Relaxed structures: MgAuZn2

Films of MgAuZn2 with (100) faces were cut to different thicknesses. Each has the bulk's composition, and bare surfaces. Indices refer to the conventional cell of the ordered crystal (I4/mmm). On the tetragonal axes of the simpler crystal in which Mg and Au aren't told apart, (100) is of the type {110}. The in-plane lattice was held at the bulk's, and all atoms relaxed.

MgAuZn2 (I4/mmm), relaxed in PBEsol:
{"group": "I4/mmm", "cell": {"a": 4.008, "c": 7.707}, "sites": [["Au", "2b", 0, 0, 0.5], ["Mg", "2a", 0, 0, 0], ["Zn", "4d", 0, 0.5, 0.25]]}

MgAuZn2 (I4/mmm), relaxed in r2SCAN+SOC:
{"group": "I4/mmm", "cell": {"a": 4.024, "c": 7.689}, "sites": [["Au", "2b", 0, 0, 0.5], ["Mg", "2a", 0, 0, 0], ["Zn", "4d", 0, 0.5, 0.25]]}

The (100) surface of MgAuZn2 (I4/mmm), 4.0 Å film, relaxed in r2SCAN:
8
Lattice="4.025 0 0 0 7.7359 0 0 0 15.0148" pbc="T T F"
Mg 2.013 3.868 6.081
Zn 0 1.611 6.561
Zn 0 6.125 6.561
Au 2.013 0 7.056
Au 0 3.868 7.959
Zn 2.013 2.257 8.454
Zn 2.013 5.479 8.454
Mg 0 0 8.934

The (100) surface of MgAuZn2 (I4/mmm), 4.0 Å film, relaxed in PBEsol:
8
Lattice="4.0082 0 0 0 7.7062 0 0 0 15.0148" pbc="T T F"
Mg 2.004 3.853 6.084
Zn 0 1.612 6.568
Zn 0 6.094 6.568
Au 2.004 0 7.033
Au 0 3.853 7.982
Zn 2.004 2.241 8.446
Zn 2.004 5.465 8.446
Mg 0 0 8.931

The (100) surface of MgAuZn2 (I4/mmm), 6.0 Å film, relaxed in r2SCAN:
12
Lattice="4.025 0 0 0 7.7359 0 0 0 17.0296" pbc="T T F"
Mg 2.013 3.868 6.266
Zn 0 1.788 6.452
Zn 0 5.948 6.452
Au 2.013 0 6.664
Mg 0 0 8.515
Zn 2.013 2.06 8.515
Au 0 3.868 8.515
Zn 2.013 5.676 8.515
Au 2.013 0 10.366
Zn 0 1.788 10.577
Zn 0 5.948 10.577
Mg 2.013 3.868 10.764

The (100) surface of MgAuZn2 (I4/mmm), 6.0 Å film, relaxed in PBEsol:
12
Lattice="4.0082 0 0 0 7.7062 0 0 0 17.0296" pbc="T T F"
Mg 2.004 3.853 6.28
Zn 0 1.778 6.46
Zn 0 5.928 6.46
Au 2.004 0 6.665
Mg 0 0 8.515
Zn 2.004 2.048 8.515
Au 0 3.853 8.515
Zn 2.004 5.659 8.515
Au 2.004 0 10.364
Zn 0 1.778 10.569
Zn 0 5.928 10.569
Mg 2.004 3.853 10.75

The (100) surface of MgAuZn2 (I4/mmm), 8.1 Å film, relaxed in r2SCAN:
16
Lattice="4.025 0 0 0 7.7359 0 0 0 19.0444" pbc="T T F"
Mg 2.013 3.868 6.345
Zn 0 1.73 6.487
Zn 0 6.005 6.487
Au 2.013 0 6.734
Au 0 3.868 8.338
Zn 2.013 1.961 8.519
Zn 2.013 5.774 8.519
Mg 0 0 8.65
Mg 2.013 3.868 10.394
Zn 0 1.906 10.525
Zn 0 5.829 10.525
Au 2.013 0 10.706
Au 0 3.868 12.311
Zn 2.013 2.137 12.557
Zn 2.013 5.598 12.557
Mg 0 0 12.699

The (100) surface of MgAuZn2 (I4/mmm), 8.1 Å film, relaxed in PBEsol:
16
Lattice="4.0082 0 0 0 7.7062 0 0 0 19.0444" pbc="T T F"
Mg 2.004 3.853 6.352
Zn 0 1.729 6.502
Zn 0 5.977 6.502
Au 2.004 0 6.73
Au 0 3.853 8.355
Zn 2.004 1.954 8.521
Zn 2.004 5.752 8.521
Mg 0 0 8.649
Mg 2.004 3.853 10.396
Zn 0 1.899 10.523
Zn 0 5.807 10.523
Au 2.004 0 10.689
Au 0 3.853 12.314
Zn 2.004 2.124 12.542
Zn 2.004 5.582 12.542
Mg 0 0 12.692

The (100) surface of MgAuZn2 (I4/mmm), 10.1 Å film, relaxed in r2SCAN:
20
Lattice="4.025 0 0 0 7.7359 0 0 0 21.0592" pbc="T T F"
Mg 2.013 3.868 6.308
Zn 0 1.757 6.484
Zn 0 5.979 6.484
Au 2.013 0 6.713
Zn 2.013 2.005 8.484
Au 0 3.868 8.487
Zn 2.013 5.731 8.484
Mg 0 0 8.615
Au 2.013 0 10.53
Zn 0 1.958 10.53
Mg 2.013 3.868 10.53
Zn 0 5.778 10.53
Mg 0 0 12.444
Zn 2.013 2.005 12.575
Au 0 3.868 12.572
Zn 2.013 5.731 12.575
Au 2.013 0 14.346
Zn 0 1.757 14.575
Zn 0 5.979 14.575
Mg 2.013 3.868 14.751

The (100) surface of MgAuZn2 (I4/mmm), 10.1 Å film, relaxed in PBEsol:
20
Lattice="4.0082 0 0 0 7.7062 0 0 0 21.0592" pbc="T T F"
Mg 2.004 3.853 6.319
Zn 0 1.751 6.502
Zn 0 5.955 6.502
Au 2.004 0 6.719
Zn 2.004 1.995 8.494
Au 0 3.853 8.486
Zn 2.004 5.712 8.494
Mg 0 0 8.619
Au 2.004 0 10.53
Zn 0 1.953 10.53
Mg 2.004 3.853 10.53
Zn 0 5.753 10.53
Mg 0 0 12.44
Zn 2.004 1.995 12.566
Au 0 3.853 12.573
Zn 2.004 5.712 12.566
Au 2.004 0 14.34
Zn 0 1.751 14.557
Zn 0 5.955 14.557
Mg 2.004 3.853 14.74

The (100) surface of MgAuZn2 (I4/mmm), 10.1 Å film, relaxed in r2SCAN+SOC:
20
Lattice="4.0226 0 0 0 7.6948 0 0 0 21.0592" pbc="T T F"
Mg 2.011 3.847 6.304
Zn 0 1.741 6.477
Zn 0 5.954 6.477
Au 2.011 0 6.718
Zn 2.011 1.996 8.483
Au 0 3.847 8.487
Zn 2.011 5.699 8.483
Mg 0 0 8.615
Au 2.011 0 10.53
Zn 0 1.95 10.53
Mg 2.011 3.847 10.53
Zn 0 5.745 10.53
Mg 0 0 12.444
Zn 2.011 1.996 12.577
Au 0 3.847 12.573
Zn 2.011 5.699 12.577
Au 2.011 0 14.341
Zn 0 1.741 14.582
Zn 0 5.954 14.582
Mg 2.011 3.847 14.755
